Relaxed structures: GeAl2O4

One point defect at a time was put into GeAl2O4: Al-on-Ge antisite; O interstitial. The perfect cell has 42 atoms. Its lattice was held, and the atoms relaxed.

A neutral Al-on-Ge antisite in GeAl2O4 (Ama2), 42-atom cell, spin-polarized, relaxed in HSE06:
42
Lattice="8.1194 0 0 0 -4.8018 7.4559 0 -4.8018 -7.4559" pbc="T T T"
Al 2.03 -5.951 -4.957
Ge 6.09 -3.982 -4.925
O 2.03 -6.584 -3.28
O 6.09 -2.977 -3.29
O 4.085 -4.794 -2.804
O 8.094 -4.794 -2.804
Al 0.422 -6.393 -2.481
Al 3.638 -6.393 -2.481
Al 4.487 -3.182 -2.485
Al 7.692 -3.182 -2.485
O 6.09 -7.776 -0.804
O 0.62 -6.768 -0.754
O 3.439 -6.768 -0.754
O 4.678 -2.816 -0.755
O 7.501 -2.816 -0.755
O 2.03 -1.779 -0.797
Al 4.486 -7.986 0.002
Al 7.693 -7.986 0.002
Ge 2.03 -5.611 0.038
Ge 6.09 -3.978 0.024
Al 0.419 -1.586 -0.006
Al 3.641 -1.586 -0.006
O 4.68 -7.626 1.73
O 7.499 -7.626 1.73
O 2.03 -6.594 1.684
O 6.09 -2.992 1.678
O 0.617 -1.986 1.725
O 3.443 -1.986 1.725
O 4.061 -4.802 2.153
O 8.118 -4.802 2.153
Al 0.425 -6.41 2.486
Al 3.634 -6.41 2.486
Al 4.5 -3.203 2.488
Al 7.679 -3.203 2.488
O 0.62 -6.765 4.217
O 3.44 -6.765 4.217
O 4.672 -2.821 4.212
O 7.507 -2.821 4.212
Ge 2.03 -5.606 5.002
Ge 6.09 -3.979 5.022
O 4.093 -4.795 7.102
O 8.086 -4.795 7.102

A neutral Al-on-Ge antisite in GeAl2O4 (Ama2), 42-atom cell, spin-polarized, relaxed in PBEsol:
42
Lattice="8.1305 0 0 0 -4.76 7.4367 0 -4.76 -7.4367" pbc="T T T"
Al 2.033 -5.829 -4.919
Ge 6.098 -4.016 -4.872
O 2.033 -6.542 -3.262
O 6.098 -2.924 -3.272
O 4.099 -4.755 -2.888
O 8.097 -4.755 -2.888
Al 0.419 -6.346 -2.472
Al 3.646 -6.346 -2.472
Al 4.493 -3.148 -2.477
Al 7.703 -3.148 -2.477
O 6.098 -7.683 -0.793
O 2.033 -1.781 -0.785
O 0.612 -6.665 -0.731
O 3.453 -6.665 -0.731
O 4.673 -2.839 -0.732
O 7.523 -2.839 -0.732
Al 4.493 -7.909 0.005
Al 7.703 -7.909 0.005
Al 0.417 -1.58 -0.006
Al 3.648 -1.58 -0.006
Ge 2.033 -5.495 0.074
Ge 6.098 -4.013 0.063
O 4.678 -7.605 1.745
O 7.518 -7.605 1.745
O 2.033 -6.555 1.69
O 6.098 -2.939 1.683
O 0.613 -1.921 1.741
O 3.452 -1.921 1.741
O 4.071 -4.761 2.058
O 8.125 -4.761 2.058
Al 0.424 -6.362 2.481
Al 3.641 -6.362 2.481
Al 4.504 -3.167 2.483
Al 7.691 -3.167 2.483
O 0.611 -6.661 4.226
O 3.455 -6.661 4.226
O 4.666 -2.845 4.222
O 7.529 -2.845 4.222
Ge 2.033 -5.49 5.02
Ge 6.098 -4.017 5.05
O 4.109 -4.755 6.996
O 8.087 -4.755 6.996

A neutral Al-on-Ge antisite in GeAl2O4 (Ama2), 42-atom cell, spin-polarized, relaxed in r2SCAN:
42
Lattice="8.1039 0 0 0 -4.785 7.4449 0 -4.785 -7.4449" pbc="T T T"
Al 2.026 -5.899 -4.939
Ge 6.078 -3.991 -4.914
O 2.026 -6.572 -3.274
O 6.078 -2.965 -3.288
O 4.071 -4.778 -2.821
O 8.085 -4.778 -2.821
Al 0.422 -6.377 -2.475
Al 3.63 -6.377 -2.475
Al 4.477 -3.17 -2.482
Al 7.679 -3.17 -2.482
O 6.078 -7.744 -0.806
O 2.026 -1.78 -0.798
O 0.62 -6.732 -0.744
O 3.432 -6.732 -0.744
O 4.671 -2.821 -0.749
O 7.485 -2.821 -0.749
Al 4.478 -7.955 0.003
Al 7.678 -7.955 0.003
Ge 2.026 -5.568 0.046
Ge 6.078 -3.988 0.031
Al 0.417 -1.587 -0.006
Al 3.635 -1.587 -0.006
O 4.674 -7.61 1.733
O 7.482 -7.61 1.733
O 2.026 -6.576 1.679
O 6.078 -2.974 1.671
O 0.617 -1.962 1.728
O 3.435 -1.962 1.728
O 4.054 -4.784 2.132
O 8.102 -4.784 2.132
Al 0.424 -6.39 2.483
Al 3.628 -6.39 2.483
Al 4.491 -3.185 2.483
Al 7.665 -3.185 2.483
O 0.62 -6.729 4.217
O 3.432 -6.729 4.217
O 4.666 -2.822 4.212
O 7.49 -2.822 4.212
Ge 2.026 -5.564 5.001
Ge 6.078 -3.987 5.019
O 4.085 -4.779 7.075
O 8.071 -4.779 7.075

A neutral O interstitial in GeAl2O4 (Ama2), 42-atom cell, relaxed in HSE06:
43
Lattice="8.1194 0 0 0 -4.8018 7.4559 0 -4.8018 -7.4559" pbc="T T T"
Ge 2.03 -5.57 -4.982
Ge 6.09 -3.974 -4.969
O 2.03 -6.461 -3.325
O 6.09 -2.956 -3.323
O 4.113 -4.814 -2.84
O 8.066 -4.814 -2.84
Al 0.429 -6.415 -2.521
Al 3.631 -6.415 -2.521
Al 4.521 -3.218 -2.493
Al 7.658 -3.218 -2.493
O 6.09 -7.773 -0.827
O 0.623 -6.759 -0.781
O 3.437 -6.759 -0.781
O 4.662 -2.827 -0.779
O 7.517 -2.827 -0.779
O 2.03 -1.758 -0.848
Al 4.485 -7.979 -0.029
Al 7.695 -7.979 -0.029
Ge 2.03 -5.6 -0.016
Al 0.388 -1.589 -0.005
Al 3.672 -1.589 -0.005
Ge 6.09 -4.016 0.086
O 4.667 -7.621 1.707
O 7.512 -7.621 1.707
O 2.03 -6.541 1.673
O 6.09 -2.941 1.658
O 0.633 -1.973 1.704
O 3.426 -1.973 1.704
O 4.191 -4.809 2.037
O 7.988 -4.809 2.037
Al 0.408 -6.361 2.435
Al 3.651 -6.361 2.435
Al 4.478 -3.189 2.468
Al 7.701 -3.189 2.468
O 0.625 -6.811 4.18
O 3.434 -6.811 4.18
O 4.699 -2.807 4.182
O 7.48 -2.807 4.182
O 2.03 -4.342 4.378
Ge 2.03 -5.886 4.938
Ge 6.09 -3.962 4.978
O 4.088 -4.793 7.121
O 8.091 -4.793 7.121

A neutral O interstitial in GeAl2O4 (Ama2), 42-atom cell, relaxed in PBEsol:
43
Lattice="8.1305 0 0 0 -4.76 7.4367 0 -4.76 -7.4367" pbc="T T T"
Ge 2.033 -5.459 -4.945
Ge 6.098 -4.007 -4.906
O 2.033 -6.391 -3.295
O 6.098 -2.888 -3.306
O 4.159 -4.781 -2.925
O 8.036 -4.781 -2.925
Al 0.421 -6.364 -2.511
Al 3.644 -6.364 -2.511
Al 4.535 -3.187 -2.478
Al 7.661 -3.187 -2.478
O 6.098 -7.678 -0.81
O 0.616 -6.659 -0.761
O 3.449 -6.659 -0.761
O 2.033 -1.748 -0.836
O 4.652 -2.859 -0.749
O 7.544 -2.859 -0.749
Al 4.492 -7.903 -0.021
Al 7.704 -7.903 -0.021
Ge 2.033 -5.486 0.005
Al 0.383 -1.584 -0.005
Al 3.682 -1.584 -0.005
Ge 6.098 -4.072 0.153
O 4.655 -7.6 1.725
O 7.541 -7.6 1.725
O 2.033 -6.472 1.679
O 6.098 -2.882 1.67
O 0.631 -1.919 1.719
O 3.435 -1.919 1.719
O 4.232 -4.77 1.952
O 7.964 -4.77 1.952
Al 0.405 -6.306 2.434
Al 3.66 -6.306 2.434
Al 4.486 -3.153 2.469
Al 7.71 -3.153 2.469
O 0.617 -6.727 4.188
O 3.448 -6.727 4.188
O 4.697 -2.83 4.196
O 7.499 -2.83 4.196
O 2.033 -4.268 4.267
Ge 2.033 -5.784 4.936
Ge 6.098 -3.996 5.01
O 4.101 -4.753 7.011
O 8.095 -4.753 7.011

A neutral O interstitial in GeAl2O4 (Ama2), 42-atom cell, relaxed in r2SCAN:
43
Lattice="8.1039 0 0 0 -4.785 7.4449 0 -4.785 -7.4449" pbc="T T T"
Ge 2.026 -5.53 -4.97
Ge 6.078 -3.985 -4.956
O 2.026 -6.437 -3.324
O 6.078 -2.938 -3.325
O 4.11 -4.797 -2.854
O 8.045 -4.797 -2.854
Al 0.428 -6.396 -2.517
Al 3.624 -6.396 -2.517
Al 4.513 -3.201 -2.492
Al 7.643 -3.201 -2.492
O 6.078 -7.746 -0.828
O 0.623 -6.723 -0.775
O 3.429 -6.723 -0.775
O 4.658 -2.829 -0.773
O 7.498 -2.829 -0.773
O 2.026 -1.769 -0.842
Al 4.474 -7.951 -0.031
Al 7.682 -7.951 -0.031
Ge 2.026 -5.558 -0.01
Al 0.388 -1.59 -0.004
Al 3.664 -1.59 -0.004
Ge 6.078 -4.022 0.085
O 4.658 -7.611 1.707
O 7.498 -7.611 1.707
O 2.026 -6.52 1.668
O 6.078 -2.928 1.651
O 0.633 -1.956 1.709
O 3.419 -1.956 1.709
O 4.179 -4.793 2.027
O 7.977 -4.793 2.027
Al 0.406 -6.348 2.431
Al 3.646 -6.348 2.431
Al 4.471 -3.175 2.466
Al 7.685 -3.175 2.466
O 0.625 -6.773 4.18
O 3.427 -6.773 4.18
O 4.693 -2.809 4.182
O 7.463 -2.809 4.182
O 2.026 -4.284 4.4
Ge 2.026 -5.837 4.944
Ge 6.078 -3.971 4.975
O 4.072 -4.779 7.085
O 8.084 -4.779 7.085
